Relaxed crystal structures

Li2CoF6 (P42/mnm), relaxed in r2SCAN+U:
{"group": "P4_2/mnm", "cell": {"a": 4.516, "c": 8.735}, "sites": [["Co", "2a", 0, 0, 0], ["Li", "4e", 0, 0, 0.3346], ["F", "4f", 0.2785, 0.2785, 0], ["F", "8j", 0.3109, 0.3109, 0.3482]]}

LiCo2F7 (C2/c), relaxed in r2SCAN+U:
{"group": "C2/c", "cell": {"a": 16.744, "b": 4.772, "c": 5.432, "beta": 91.23}, "sites": [["Li", "4d", 0.25, 0.25, 0.5], ["Co", "8f", 0.1047, 0.243, 0.8011], ["F", "4e", 0, 0.6107, 0.25], ["F", "8f", 0.2059, 0.1001, 0.8129], ["F", "8f", 0.1392, 0.5688, 0.9953], ["F", "8f", 0.0725, 0.073, 0.1009]]}

Co2F7 (P-1), relaxed in r2SCAN+U:
{"group": "P-1", "cell": {"a": 8.602, "b": 5.08, "c": 5.298, "alpha": 90.04, "beta": 88.86, "gamma": 73.69}, "sites": [["Co", "2i", 0.2263, 0.1297, 0.7655], ["Co", "2i", 0.2211, 0.6439, 0.2659], ["F", "2i", -0.0021, 0.3479, 0.7495], ["F", "2i", 0.2544, 0.4203, 0.9539], ["F", "2i", 0.2536, 0.3088, 0.4692], ["F", "2i", 0.1615, 0.8703, 0.576], ["F", "2i", 0.163, 0.9819, 0.0587], ["F", "2i", 0.4267, 0.9325, 0.7766], ["F", "2i", 0.4208, 0.6463, 0.2766]]}

Co2F7 (P-1), relaxed in r2SCAN+U:
{"group": "P-1", "cell": {"a": 8.61, "b": 4.975, "c": 5.286, "alpha": 90.03, "beta": 88.95, "gamma": 74.35}, "sites": [["Co", "2i", 0.2234, 0.1299, 0.7749], ["Co", "2i", 0.2181, 0.6458, 0.2756], ["F", "2i", -0.0011, 0.3649, 0.7498], ["F", "2i", 0.2622, 0.4273, 0.9521], ["F", "2i", 0.2611, 0.292, 0.4703], ["F", "2i", 0.1505, 0.8646, 0.5951], ["F", "2i", 0.153, 1.0006, 0.075], ["F", "2i", 0.4184, 0.9142, 0.7942], ["F", "2i", 0.414, 0.6713, 0.2946]]}

Co2F7 (P-1), relaxed in r2SCAN:
{"group": "P-1", "cell": {"a": 8.671, "b": 4.871, "c": 5.148, "alpha": 90.04, "beta": 88.32, "gamma": 73.95}, "sites": [["Co", "2i", 0.2074, 0.1378, 0.767], ["Co", "2i", 0.222, 0.6399, 0.2677], ["F", "2i", 1.0002, 0.3672, 0.7459], ["F", "2i", 0.2555, 0.4245, 0.9371], ["F", "2i", 0.2575, 0.2834, 0.4598], ["F", "2i", 0.1484, 0.8647, 0.5932], ["F", "2i", 0.1515, 0.997, 0.0711], ["F", "2i", 0.399, 0.9281, 0.7846], ["F", "2i", 0.4159, 0.6562, 0.2874]]}
